Relaxed crystal structures

NaCaNdF6 (P3), relaxed in r2SCAN:
{"group": "P3", "cell": {"a": 6.022, "c": 3.674}, "sites": [["Na", "1a", 0, 0, 0], ["Ca", "1b", "1/3", "2/3", 0.2325], ["Nd", "1c", "2/3", "1/3", 0.7176], ["F", "3d", 0.0819, 0.6973, 0.7283], ["F", "3d", 0.3926, 0.0849, 0.2197]]}

KCa2LaF8 (I4/mmm), relaxed in r2SCAN:
{"group": "I4/mmm", "cell": {"a": 5.648, "c": 11.335}, "sites": [["K", "2a", 0, 0, 0], ["Ca", "4d", 0, 0.5, 0.25], ["La", "2b", 0, 0, 0.5], ["F", "16m", 0.2379, 0.2379, 0.3672]]}

KCa2LaF8 (P4/mmm), relaxed in r2SCAN:
{"group": "P4/mmm", "cell": {"a": 5.642, "c": 5.671}, "sites": [["K", "1a", 0, 0, 0], ["La", "1c", 0.5, 0.5, 0], ["Ca", "2e", 0, 0.5, 0.5], ["F", "8r", 0.2612, 0.2612, 0.2652]]}
